Relaxed point defects in SbB4Br4 (P4/nnc)

Each is one defect in a periodic cell, named by the atoms that it adds and removes. Nearby atoms may have rearranged, and its site needn't be the most stable one. Unless it was free, the lattice is the bulk crystal's, which may come from another functional.

One Sb vacancy (B32Br32Sb7, charge +1), loosely relaxed in r2SCAN+rVV10:
71
Lattice="-8.7405 -8.7405 0 8.7405 -8.7405 0 0 -8.7405 10.9232" pbc="T T T"
B -0.562 -16.186 0.249
B 0.538 -1.31 0.253
B 7.812 -9.131 0.512
B -7.839 -8.366 0.515
B 0.486 -9.979 0.835
B -1.277 -9.212 0.846
B 1.258 -8.23 0.835
B -0.502 -7.46 0.846
Br -1.155 -14.688 1.202
Br 1.145 -2.794 1.232
Br 1.164 -11.727 1.408
Br -3.051 -9.852 1.396
Br 3.037 -7.597 1.368
Br -1.153 -5.704 1.425
Br 2.263 -16.58 1.74
Br 6.448 -9.677 1.719
Sb -0.002 -8.726 2.717
Sb -4.343 -13.123 2.868
Sb 4.406 -13.097 2.91
Br -3.03 -16.052 4.162
Br 1.379 -14.255 4.205
Br -1.373 -11.89 4.169
Br -5.689 -10.201 4.175
Br 3.246 -10.108 4.174
Br -3.225 -7.374 4.19
Br 1.406 -5.597 4.157
Br 7.414 -11.964 4.293
B -3.808 -14.366 4.737
B -5.592 -13.659 4.731
B -3.111 -12.589 4.736
B -4.898 -11.886 4.739
B 4.879 -14.364 4.788
B 3.118 -13.592 4.772
B 5.654 -12.62 4.802
B 3.888 -11.851 4.784
B -4.863 -14.374 6.208
B -3.092 -13.638 6.212
B -5.612 -12.619 6.213
B -3.844 -11.876 6.212
B 3.816 -14.353 6.251
B 5.6 -13.671 6.279
B 3.143 -12.555 6.259
B 4.924 -11.871 6.27
Br -5.527 -16.141 6.729
Br -3.211 -10.09 6.72
Br 1.403 -20.658 6.807
Br -3.076 -18.887 6.823
Br 3.05 -16.07 6.788
Br 7.348 -14.381 6.847
Br -1.362 -14.348 6.791
Br 1.388 -11.85 6.812
Sb -0.009 -8.751 7.943
Sb -4.354 -13.128 8.086
Sb 4.356 -13.121 8.14
Sb -0.03 -17.454 8.4
Br 1.353 -23.267 9.432
Br -5.654 -18.505 9.433
Br 5.631 -16.475 9.42
Br -1.359 -11.724 9.448
Br -1.266 -20.447 9.738
Br 2.926 -18.778 9.701
Br 1.249 -14.486 9.72
Br -2.979 -16.127 9.763
B 7.409 -17.035 9.868
B -8.156 -16.23 9.875
B -0.609 -10.008 9.875
B 1.307 -9.203 9.87
B -0.566 -18.697 10.288
B 1.216 -18.01 10.275
B -1.254 -16.901 10.293
B 0.532 -16.223 10.285

One Sb vacancy (B32Br32Sb7, charge -1), loosely relaxed in r2SCAN+rVV10:
71
Lattice="-8.7405 -8.7405 0 8.7405 -8.7405 0 0 -8.7405 10.9232" pbc="T T T"
B -0.523 -16.176 0.309
B 0.513 -1.319 0.306
B 7.88 -9.087 0.591
B -7.893 -8.411 0.602
B 0.51 -9.983 0.781
B -1.257 -9.24 0.785
B 1.258 -8.222 0.78
B -0.509 -7.481 0.786
Br -1.142 -14.622 1.27
Br -3.02 -9.885 1.349
Br 3.024 -7.573 1.332
Br 1.124 -2.872 1.278
Br 1.194 -11.724 1.354
Br -1.188 -5.74 1.358
Br 6.395 -9.628 1.726
Br -6.431 -7.863 1.748
Sb 0.003 -8.735 2.659
Sb -4.365 -13.132 2.882
Sb 4.383 -13.091 2.902
Br -3.066 -16.056 4.189
Br 1.357 -14.224 4.21
Br 7.399 -11.97 4.247
Br -1.398 -11.864 4.189
Br -5.669 -10.204 4.175
Br 3.199 -10.096 4.201
Br -3.215 -7.362 4.177
Br 1.4 -5.644 4.202
B -3.823 -14.366 4.767
B 4.871 -14.351 4.766
B -5.599 -13.667 4.757
B 3.104 -13.587 4.768
B -3.134 -12.586 4.755
B 5.642 -12.609 4.781
B -4.909 -11.888 4.763
B 3.873 -11.847 4.775
B -4.868 -14.375 6.238
B 3.823 -14.339 6.241
B -3.111 -13.627 6.24
B -5.619 -12.621 6.238
B -3.862 -11.87 6.233
B 5.603 -13.65 6.253
B 3.133 -12.561 6.252
B 4.914 -11.87 6.255
Br 1.387 -20.651 6.804
Br -3.068 -18.886 6.796
Br -5.515 -16.136 6.778
Br 3.057 -16.063 6.769
Br -1.371 -14.334 6.801
Br 7.338 -14.349 6.811
Br 1.398 -11.869 6.816
Br -3.229 -10.098 6.76
Sb 0.013 -8.73 7.988
Sb -4.364 -13.119 8.111
Sb 4.364 -13.111 8.131
Sb -0.014 -17.47 8.347
Br -5.663 -18.648 9.482
Br 5.67 -16.325 9.473
Br -1.424 -11.712 9.53
Br 1.453 -23.267 9.565
Br -1.225 -20.47 9.683
Br 2.971 -18.728 9.663
Br -2.983 -16.204 9.69
Br 1.227 -14.485 9.671
B 7.5 -16.892 9.873
B -8.209 -16.224 9.89
B -0.523 -10.003 9.873
B 1.247 -9.335 9.881
B -0.538 -18.717 10.228
B 1.237 -18.007 10.223
B -1.245 -16.933 10.23
B 0.531 -16.229 10.226

One B vacancy (B31Br32Sb8, charge +1), loosely relaxed in r2SCAN+rVV10:
71
Lattice="-8.7405 -8.7405 0 8.7405 -8.7405 0 0 -8.7405 10.9232" pbc="T T T"
B -0.688 -16.192 0.603
B 0.382 -1.267 0.635
B -1.254 -9.294 0.729
B 7.569 -9.149 0.693
B -0.522 -7.542 0.74
B 0.512 -10.041 0.767
B 1.258 -8.274 0.786
Br -5.273 -6.936 1.039
Br -1.486 -14.601 1.326
Br -3.006 -9.979 1.266
Br -1.256 -5.813 1.293
Br 1.164 -11.791 1.358
Br 2.997 -7.591 1.38
Br 0.861 -2.918 1.466
Br 5.988 -9.79 1.582
Sb 1.273 -16.808 1.728
Sb -0.041 -8.783 2.638
Sb -4.457 -13.208 2.867
Sb 4.399 -13.106 2.883
Br 1.386 -14.357 4.142
Br -1.453 -11.952 4.08
Br -3.138 -16.115 4.214
Br -5.671 -10.168 4.177
Br 3.166 -10.144 4.2
Br -3.155 -7.369 4.171
Br 1.319 -5.657 4.243
Br 7.323 -11.865 4.273
B 3.121 -13.651 4.738
B -3.179 -12.63 4.709
B -4.948 -11.911 4.725
B -3.885 -14.403 4.754
B 4.882 -14.384 4.76
B -5.673 -13.688 4.771
B 5.605 -12.61 4.813
B 3.844 -11.888 4.794
B -4.917 -14.373 6.248
B 3.807 -14.408 6.223
B -3.149 -13.639 6.209
B -5.652 -12.608 6.227
B 3.099 -12.625 6.241
B -3.879 -11.877 6.188
B 5.585 -13.683 6.264
B 4.855 -11.911 6.294
Br 3.087 -16.156 6.743
Br -3.165 -10.127 6.701
Br 1.361 -20.641 6.817
Br -5.595 -16.127 6.839
Br 7.338 -14.385 6.802
Br -1.393 -14.283 6.777
Br 1.359 -11.899 6.794
Br -3.224 -18.912 6.896
Sb 4.31 -13.206 8.122
Sb -4.376 -13.081 8.093
Sb 0.115 -17.543 8.316
Sb 0.163 -8.66 8.269
Br 5.712 -16.373 9.439
Br -1.273 -11.613 9.439
Br 1.142 -23.217 9.537
Br -2.904 -16.313 9.505
Br -1.221 -20.486 9.594
Br 3.032 -18.806 9.725
Br -5.759 -18.62 9.686
Br 1.25 -14.531 9.667
B 7.442 -16.992 10.073
B -0.612 -9.918 10.119
B 0.512 -24.911 10.237
B -0.497 -18.769 10.191
B 1.291 -18.065 10.231
B -1.195 -17.006 10.163
B 0.567 -16.288 10.214
B -7.473 -17.927 10.276

One B vacancy (B31Br32Sb8, charge -1), loosely relaxed in r2SCAN+rVV10:
71
Lattice="-8.7405 -8.7405 0 8.7405 -8.7405 0 0 -8.7405 10.9232" pbc="T T T"
B -0.669 -16.131 0.47
B 0.463 -1.308 0.637
B 7.708 -9.124 0.656
B 0.487 -9.998 0.831
B -1.254 -9.217 0.803
B 1.264 -8.236 0.821
B -0.511 -7.483 0.786
Br -5.437 -6.781 0.99
Br -1.679 -14.589 1.158
Br -1.256 -5.758 1.304
Br 1.109 -11.758 1.424
Br -3.01 -9.835 1.388
Br 3.029 -7.579 1.37
Br 6.083 -9.731 1.561
Br 0.859 -2.974 1.583
Sb 1.093 -16.848 1.662
Sb -0.012 -8.71 2.687
Sb -4.463 -13.214 2.856
Sb 4.352 -13.094 2.855
Br -1.432 -11.988 4.042
Br 1.348 -14.327 4.146
Br -5.607 -10.18 4.093
Br -3.168 -7.357 4.142
Br -3.144 -16.128 4.249
Br 3.133 -10.144 4.237
Br 7.294 -11.901 4.26
Br 1.344 -5.685 4.299
B 4.853 -14.37 4.713
B 3.091 -13.649 4.722
B -3.159 -12.642 4.685
B -4.913 -11.904 4.706
B -3.873 -14.403 4.764
B -5.644 -13.68 4.78
B 5.561 -12.605 4.798
B 3.831 -11.899 4.794
B 3.794 -14.422 6.189
B 5.57 -13.689 6.221
B -3.126 -13.626 6.207
B -5.611 -12.573 6.222
B 3.083 -12.646 6.237
B -3.834 -11.859 6.156
B -4.878 -14.34 6.263
B 4.838 -11.94 6.304
Br -3.083 -10.131 6.628
Br 3.055 -16.176 6.692
Br 1.402 -20.551 6.761
Br 7.312 -14.371 6.784
Br -1.385 -14.317 6.769
Br 1.355 -11.94 6.816
Br -3.22 -18.941 6.885
Br -5.513 -16.074 6.922
Sb 4.313 -13.269 8.116
Sb -4.337 -13.034 8.092
Sb 0.45 -8.704 8.324
Sb 0.081 -17.515 8.375
Br 5.753 -16.579 9.321
Br 0.979 -22.943 9.49
Br -2.907 -16.297 9.545
Br -1.332 -11.676 9.554
Br -1.358 -20.398 9.709
Br 1.269 -14.506 9.699
Br 2.998 -18.83 9.792
Br -5.644 -19.203 9.903
B 0.273 -24.653 10
B 7.535 -17.029 9.99
B -0.492 -9.982 10.087
B -1.2 -16.957 10.22
B 0.57 -16.254 10.25
B 1.34 -9.693 10.162
B -0.538 -18.716 10.261
B 1.264 -18.053 10.283

One Br vacancy (B32Br31Sb8, charge -1), loosely relaxed in r2SCAN+rVV10:
71
Lattice="-8.7405 -8.7405 0 8.7405 -8.7405 0 0 -8.7405 10.9232" pbc="T T T"
B -0.497 -16.358 0.572
B 0.441 -1.318 0.57
B 7.497 -9.294 0.694
B -7.517 -8.379 0.744
B 0.447 -9.934 0.789
B -1.322 -9.195 0.796
B 1.182 -8.172 0.752
B -0.577 -7.44 0.762
Br -1.176 -14.574 1.139
Br 1.172 -3.073 1.168
Br 2.935 -7.484 1.282
Br -1.25 -5.692 1.312
Br 1.161 -11.65 1.385
Br -3.072 -9.83 1.404
Br 5.834 -9.877 1.575
Sb 0.25 -17.462 2.596
Sb -0.04 -8.664 2.651
Sb -4.411 -13.123 2.794
Sb 4.516 -13.004 2.858
Br 1.519 -14.285 3.955
Br -3.125 -16.07 4.1
Br -1.393 -11.936 4.056
Br -5.63 -10.148 4.114
Br -3.125 -7.314 4.14
Br 3.194 -10.081 4.19
Br 1.364 -5.62 4.179
Br 7.449 -11.847 4.314
B -3.852 -14.36 4.681
B 4.949 -14.307 4.72
B -5.622 -13.649 4.689
B 3.2 -13.584 4.674
B -3.137 -12.6 4.654
B -4.906 -11.877 4.68
B 3.906 -11.822 4.742
B 5.696 -12.552 4.795
B -3.117 -13.628 6.149
B -3.833 -11.859 6.138
B -4.876 -14.353 6.167
B 3.853 -14.339 6.167
B 5.63 -13.635 6.243
B -5.601 -12.596 6.17
B 3.136 -12.583 6.178
B 4.906 -11.859 6.257
Br 3.086 -16.071 6.668
Br -1.371 -14.348 6.686
Br 1.391 -11.894 6.717
Br -3.13 -10.115 6.668
Br 1.412 -20.644 6.79
Br -3.159 -18.854 6.847
Br -5.571 -16.077 6.77
Br 7.327 -14.373 6.87
Sb -4.336 -13.088 8.03
Sb 4.327 -13.145 8.093
Sb -0.11 -17.491 8.341
Sb 0.126 -8.762 8.403
Br 2.875 -18.728 9.644
Br 5.616 -16.435 9.57
Br 1.137 -14.502 9.553
Br -1.59 -11.769 9.634
Br -1.306 -20.462 9.736
Br -5.585 -18.828 9.689
Br -3.062 -16.172 9.677
Br 1.609 -23.25 9.851
B 7.338 -17.147 10.148
B -0.62 -18.7 10.247
B 1.155 -17.987 10.212
B -1.33 -16.913 10.223
B 0.446 -16.216 10.189
B -0.784 -10.057 10.151
B -7.234 -17.954 10.259
B -7.846 -16.283 10.269

One interstitial Sb atom (B32Br32Sb9, charge +1), loosely relaxed in r2SCAN+rVV10:
73
Lattice="-8.7405 -8.7405 0 8.7405 -8.7405 0 0 -8.7405 10.9232" pbc="T T T"
Br -5.107 -5.692 0.363
B -0.902 -16.252 0.714
B 7.233 -9.314 0.72
B -1.174 -9.241 0.739
B 1.316 -8.232 0.696
B -0.448 -7.502 0.688
B 0.572 -10.007 0.751
B 0.252 -1.2 0.849
B 0.849 -16.849 0.885
Br -1.695 -14.523 1.171
Br 5.518 -10.104 1.207
Br 3.04 -7.476 1.238
Br -1.147 -5.748 1.189
Br 1.248 -11.744 1.356
Br -2.902 -9.916 1.391
Br 1.011 -2.885 1.506
Sb -5.749 -7.721 1.636
Sb 0.095 -8.701 2.598
Sb -0.458 -17.42 2.69
Sb -4.439 -13.216 2.803
Sb 4.729 -12.87 2.915
Br 1.748 -14.538 3.748
Br -1.333 -12.121 3.964
Br -5.532 -10.168 4.133
Br -2.931 -7.238 4.101
Br -3.28 -16.236 4.188
Br 1.358 -5.598 4.219
Br 3.092 -10.146 4.309
B 3.338 -13.651 4.632
B -3.083 -12.711 4.614
Br 7.419 -11.588 4.553
B -3.885 -14.441 4.686
B 5.066 -14.279 4.745
B -5.618 -13.668 4.739
B -4.836 -11.93 4.675
B 3.899 -11.856 4.826
B 5.694 -12.459 4.952
B 3.903 -14.439 6.143
B -3.064 -13.72 6.119
B -3.718 -11.917 6.099
B -4.866 -14.362 6.214
B 3.11 -12.726 6.184
B -5.525 -12.596 6.198
B 5.657 -13.64 6.319
B 4.814 -11.909 6.4
Br 3.173 -16.217 6.522
Br -1.327 -14.486 6.608
Br -2.917 -10.188 6.555
Br 1.322 -12.103 6.691
Br 1.501 -20.619 6.809
Br -5.629 -16.036 6.893
Br 7.393 -14.324 6.878
Br -3.429 -18.906 7.127
Sb -4.202 -13.081 8.028
Sb 4.266 -13.325 8.131
Sb 0.074 -17.599 8.282
Sb 0.013 -8.813 8.375
Br 5.595 -16.461 9.389
Br -2.866 -16.309 9.493
Br 1.267 -14.563 9.496
Br 0.79 -23.216 9.574
Br 3.009 -18.852 9.619
Br -1.231 -11.806 9.626
Br -1.271 -20.477 9.699
B 7.295 -17.061 10.122
B -1.161 -17.003 10.145
B 0.593 -16.296 10.121
B -0.486 -18.763 10.197
Br -5.715 -18.307 10.23
B 1.302 -18.077 10.173
B -0.65 -10.042 10.235
B 0.248 -24.948 10.262
B -7.671 -17.902 10.38

One interstitial Sb atom (B32Br32Sb9, charge +3), loosely relaxed in r2SCAN+rVV10:
73
Lattice="-8.7405 -8.7405 0 8.7405 -8.7405 0 0 -8.7405 10.9232" pbc="T T T"
B 7.359 -9.407 0.624
B 0.666 -9.973 0.72
B -1.037 -9.165 0.729
B 1.447 -8.206 0.657
B -0.288 -7.495 0.671
B -0.698 -16.352 0.772
B 0.381 -1.37 0.781
B 0.998 -17.11 0.918
Br 5.601 -10.204 0.997
Br 3.188 -7.509 1.175
Br -1.048 -5.734 1.245
Br -1.4 -14.614 1.321
Br 1.3 -11.722 1.329
Sb -3.693 -6.868 1.292
Br 1.127 -3.087 1.344
Br -2.868 -9.631 1.419
Br 2.516 -16.433 2.028
Sb 0.299 -8.684 2.607
Sb -0.43 -17.708 2.663
Sb 4.216 -12.808 2.815
Sb -4.407 -13.269 2.859
Br -1.446 -11.891 4.003
Br -3.311 -7.267 3.999
Br 7.369 -11.96 4.061
Br -5.653 -10.254 4.096
Br 1.273 -14.084 4.244
Br -3.083 -16.173 4.299
Br 1.424 -5.828 4.285
Br 3.13 -9.97 4.39
B 4.783 -14.215 4.647
B 3.05 -13.502 4.746
B -3.131 -12.634 4.687
B 5.615 -12.558 4.682
B -4.913 -11.959 4.706
B -3.807 -14.415 4.777
B -5.589 -13.752 4.782
B 3.82 -11.736 4.829
B 5.629 -13.656 6.125
B -3.823 -11.844 6.148
B 3.817 -14.325 6.161
B -3.076 -13.607 6.216
B -5.614 -12.631 6.218
B 4.981 -11.873 6.217
B -4.823 -14.364 6.282
B 3.155 -12.556 6.281
Br 3.136 -16.089 6.645
Br 7.346 -14.468 6.568
Br -3.117 -10.08 6.617
Br 1.357 -20.727 6.764
Br -2.998 -18.926 6.841
Br -1.331 -14.281 6.798
Br -5.446 -16.082 6.997
Br 1.488 -11.859 7.009
Sb 4.481 -13.196 8.081
Sb -4.311 -12.987 8.082
Sb 0.12 -17.567 8.223
Sb 0.205 -8.7 8.358
Br 5.798 -16.332 9.426
Br -1.122 -11.756 9.404
Br 3.064 -18.761 9.499
Br -2.813 -16.221 9.541
Br 1.345 -14.508 9.513
Br -1.24 -20.466 9.796
Br 1.416 -23.312 10
Br -5.651 -18.627 9.972
B 1.367 -18.04 10.12
B -1.052 -16.958 10.136
B 7.496 -17.017 10.12
B 0.688 -16.251 10.078
B -0.494 -10.046 10.117
B -0.428 -18.734 10.175
B 0.535 -25.028 10.337
B -7.482 -18.038 10.338

One interstitial Sb atom (B32Br32Sb9, charge -1), loosely relaxed in r2SCAN+rVV10:
73
Lattice="-8.7405 -8.7405 0 8.7405 -8.7405 0 0 -8.7405 10.9232" pbc="T T T"
B 1.204 -16.75 0.689
B -0.642 -16.173 0.69
B -8.218 -9.833 0.734
B -1.169 -9.4 0.71
B 7.481 -9.206 0.742
B 0.577 -10.151 0.781
B -0.451 -7.645 0.78
B 1.318 -8.378 0.859
Br -1.432 -14.451 1.219
Br -2.931 -10.129 1.154
Br 1.193 -11.927 1.318
Br -1.205 -5.929 1.338
Br 1.26 -2.829 1.312
Br 5.823 -9.955 1.427
Sb -5.474 -7.344 1.441
Br 3.024 -7.696 1.531
Sb 0.025 -17.277 2.59
Sb -4.441 -13.126 2.743
Sb -0.02 -8.923 2.656
Sb 4.048 -13.376 2.914
Br -1.364 -11.959 4.033
Br 7.111 -12.048 4.081
Br -5.589 -10.049 4.055
Br -3.211 -16.084 4.183
Br 1.334 -5.527 4.159
Br 2.983 -10.304 4.26
Br -3.152 -7.41 4.302
Br 1.235 -14.586 4.528
B -3.141 -12.569 4.583
B -4.892 -11.807 4.579
B -3.896 -14.315 4.665
B -5.653 -13.569 4.671
B 5.405 -12.703 4.799
B 4.747 -14.457 4.862
B 3.71 -12.038 4.87
B 3.002 -13.807 4.954
B -3.829 -11.79 6.033
B -3.161 -13.552 6.113
B -5.604 -12.466 6.102
B -4.912 -14.238 6.169
B 5.545 -13.696 6.277
B 4.792 -11.976 6.329
B 3.801 -14.469 6.415
B 3.04 -12.702 6.379
Br -3.024 -10.102 6.622
Br 1.394 -20.476 6.661
Br -3.229 -18.943 6.749
Br -5.582 -15.957 6.828
Br 7.321 -14.358 6.757
Br -1.459 -14.267 6.753
Br 3.174 -16.262 6.956
Br 1.318 -12 7.009
Sb -4.349 -12.904 7.979
Sb 4.368 -13.195 8.243
Sb -0.054 -8.729 8.296
Sb 0.292 -17.538 8.359
Br 0.876 -23.143 9.393
Br -2.73 -16.473 9.405
Br -1.169 -20.453 9.464
Br -5.765 -18.523 9.566
Br 5.652 -16.342 9.592
Br -1.233 -11.716 9.713
Br 3.146 -18.91 9.833
Br 1.379 -14.58 9.83
B 0.41 -24.876 10.151
B -0.379 -18.821 10.173
B -7.514 -17.86 10.177
B -1.06 -17.088 10.167
B 7.413 -16.963 10.168
B -0.543 -9.941 10.207
B 1.4 -18.141 10.287
B 0.682 -16.35 10.29
Br -4.8 -14.202 10.723

One interstitial Sb atom (B32Br32Sb9, charge -3), relaxed in r2SCAN+rVV10:
73
Lattice="-8.7405 -8.7405 0 8.7405 -8.7405 0 0 -8.7405 10.9232" pbc="T T T"
Sb -4.386 -4.885 0
B 0.548 -10.047 0.737
B -1.208 -9.323 0.718
B 7.444 -9.319 0.732
B 1.268 -8.283 0.73
B -0.468 -7.562 0.71
B 0.462 -1.321 0.738
B -0.557 -16.318 0.761
B -7.554 -8.317 0.758
Br -1.135 -5.814 1.238
Br 1.247 -11.779 1.3
Br -2.955 -10.016 1.274
Br 5.693 -9.988 1.265
Br -5.825 -7.645 1.342
Br 2.978 -7.526 1.318
Br 1.19 -3.055 1.291
Br -1.255 -14.587 1.365
Sb -0.066 -17.588 2.642
Sb 0.014 -8.79 2.617
Sb -4.363 -13.205 2.709
Sb 4.348 -12.924 2.687
Br -1.343 -11.917 4.043
Br -5.562 -10.104 3.976
Br 1.433 -14.254 4.142
Br -3.159 -7.183 4.05
Br 1.383 -5.601 4.185
Br -3.145 -16.121 4.254
Br 7.279 -11.746 4.259
Br 3.102 -10.079 4.327
B -4.853 -11.856 4.531
B -3.119 -12.571 4.586
B -3.848 -14.331 4.696
B 4.863 -14.199 4.722
B -5.595 -13.597 4.668
B 3.178 -13.526 4.757
B 5.521 -12.494 4.842
B 3.851 -11.83 4.902
B -3.843 -11.833 6.01
B -5.514 -12.498 6.082
B 3.848 -14.327 6.218
B -4.856 -14.203 6.196
B -3.171 -13.528 6.153
B 5.597 -13.592 6.254
B 3.119 -12.567 6.323
B 4.854 -11.853 6.389
Br -3.094 -10.082 6.588
Br 1.468 -20.496 6.67
Br 3.147 -16.117 6.659
Br 7.356 -14.342 6.744
Br -1.425 -14.259 6.762
Br -3.182 -18.84 6.946
Br -5.578 -15.926 6.866
Br 1.341 -11.912 6.86
Sb 4.353 -13.202 8.207
Sb -4.335 -12.92 8.23
Sb 0.066 -17.586 8.275
Sb -0.031 -8.788 8.3
Br -1.189 -20.537 9.621
Br -5.795 -18.748 9.63
Br -2.914 -16.377 9.568
Br 5.756 -16.251 9.614
Br 1.26 -14.588 9.562
Br -1.251 -11.78 9.622
Br 1.124 -23.295 9.674
Br 3.045 -18.727 9.655
B 0.462 -25.042 10.207
B -0.464 -18.803 10.176
B -7.541 -18.061 10.195
B 1.293 -18.061 10.187
B -1.19 -17.057 10.156
B 7.465 -17.019 10.192
B 0.556 -16.319 10.159
B -0.554 -10.046 10.18

One interstitial Sb atom (B32Br32Sb9, charge +2, atomic moments summing to 0.5 μB), loosely relaxed in r2SCAN+rVV10:
73
Lattice="-8.7405 -8.7405 0 8.7405 -8.7405 0 0 -8.7405 10.9232" pbc="T T T"
B 1.408 -8.251 0.639
B -0.341 -7.576 0.629
B 0.668 -10.023 0.662
B 7.353 -9.383 0.656
B -1.083 -9.306 0.654
B -0.686 -16.335 0.786
B 0.378 -1.355 0.803
B 1.011 -17.092 0.921
Br 5.596 -10.159 1.048
Br 3.123 -7.509 1.197
Sb -3.652 -6.761 1.16
Br -1.037 -5.776 1.185
Br -1.374 -14.586 1.319
Br 1.327 -11.765 1.261
Br -2.81 -10.034 1.262
Br 1.124 -3.068 1.379
Br 2.555 -16.413 1.965
Sb 0.176 -8.778 2.54
Sb -0.394 -17.668 2.678
Sb -4.38 -13.211 2.887
Sb 4.197 -12.746 2.879
Br -3.304 -7.19 3.935
Br -1.403 -11.867 4.119
Br 7.345 -11.904 4.102
Br -5.641 -10.235 4.127
Br -3.083 -16.142 4.295
Br 1.283 -14.084 4.291
Br 1.446 -5.781 4.254
Br 3.068 -9.955 4.426
B 4.777 -14.163 4.659
B -3.109 -12.611 4.73
B 5.58 -12.494 4.722
B -4.899 -11.932 4.737
B -3.801 -14.391 4.794
B -5.578 -13.725 4.79
B 3.054 -13.456 4.788
B 3.81 -11.704 4.891
B 5.624 -13.626 6.142
B 3.84 -14.293 6.188
B -3.077 -13.607 6.246
B -5.605 -12.622 6.237
B -3.823 -11.838 6.191
B -4.826 -14.355 6.292
B 3.162 -12.516 6.343
B 4.957 -11.832 6.281
Br 7.344 -14.472 6.537
Br 3.172 -16.075 6.64
Br -3.114 -10.073 6.667
Br 1.364 -20.723 6.78
Br -1.324 -14.271 6.81
Br -3.012 -18.877 6.87
Br -5.474 -16.065 6.994
Br 1.474 -11.838 7.049
Sb 4.5 -13.169 8.119
Sb -4.322 -13.014 8.109
Sb 0.16 -17.566 8.18
Sb 0.156 -8.715 8.368
Br 3.096 -18.749 9.475
Br -2.818 -16.308 9.46
Br 5.802 -16.3 9.457
Br 1.326 -14.55 9.499
Br -1.165 -11.757 9.468
Br -1.086 -20.546 9.609
Br 1.403 -23.327 9.959
Br -5.675 -18.64 9.97
B -0.38 -18.795 10.093
B 1.385 -18.059 10.086
B -1.067 -17.037 10.08
B 7.485 -17.008 10.145
B 0.671 -16.295 10.061
B -0.518 -10.042 10.149
B 0.525 -25.033 10.335
B -7.499 -18.04 10.344

One interstitial Sb atom (B32Br32Sb9, charge -2, atomic moments summing to 0.5 μB), relaxed in r2SCAN+rVV10:
73
Lattice="-8.7405 -8.7405 0 8.7405 -8.7405 0 0 -8.7405 10.9232" pbc="T T T"
B 0.572 -10.063 0.733
B -1.201 -9.343 0.711
B 7.419 -9.346 0.741
B 1.274 -8.293 0.729
B -0.467 -7.582 0.697
B 0.447 -1.355 0.74
B -0.582 -16.355 0.774
B -7.576 -8.352 0.77
Br -1.114 -5.824 1.206
Br 1.284 -11.787 1.305
Br -2.951 -10.022 1.263
Br 5.655 -9.974 1.294
Br 2.973 -7.527 1.323
Br 1.179 -3.089 1.276
Br -1.269 -14.627 1.391
Br -5.842 -7.709 1.382
Sb -0.09 -17.629 2.647
Sb 0.017 -8.815 2.603
Sb 4.376 -12.802 2.739
Sb -4.37 -13.255 2.773
Br -5.553 -10.113 3.943
Br -1.338 -11.94 4.021
Br -3.15 -7.142 3.966
Br 1.43 -14.201 4.069
Br -3.134 -16.109 4.349
Br 7.309 -11.69 4.294
Br 1.39 -5.597 4.253
Br 3.087 -10.011 4.383
B -4.847 -11.843 4.545
B 4.881 -14.164 4.644
B -3.108 -12.564 4.602
B -5.596 -13.575 4.734
B 3.161 -13.482 4.692
B -3.83 -14.317 4.779
B 5.549 -12.439 4.834
B 3.846 -11.768 4.892
B -3.815 -11.766 6.007
B 3.839 -14.321 6.126
B -5.521 -12.435 6.109
B 5.603 -13.578 6.205
B -3.134 -13.478 6.196
B -4.851 -14.162 6.279
B 3.115 -12.562 6.285
B 4.855 -11.847 6.382
Br 3.136 -16.111 6.549
Br -3.049 -10.01 6.513
Br 1.46 -20.431 6.66
Br 7.35 -14.344 6.701
Br -1.402 -14.203 6.81
Br 1.341 -11.936 6.852
Br -3.201 -18.853 6.994
Br -5.557 -15.875 6.968
Sb 4.342 -13.255 8.141
Sb -4.315 -12.788 8.173
Sb 0.086 -17.624 8.273
Sb -0.052 -8.828 8.316
Br -2.903 -16.43 9.53
Br 1.271 -14.623 9.536
Br -1.171 -20.571 9.637
Br -5.81 -18.756 9.633
Br 3.079 -18.707 9.644
Br 5.75 -16.26 9.619
Br -1.298 -11.801 9.625
Br 1.076 -23.317 9.687
B -1.176 -17.087 10.145
B 0.573 -16.349 10.148
B 0.449 -25.074 10.221
B -0.455 -18.832 10.176
B 1.312 -18.077 10.183
B 7.447 -17.043 10.197
B -0.592 -10.072 10.191
B 1.183 -9.345 10.202
Sb -4.463 -13.826 10.919
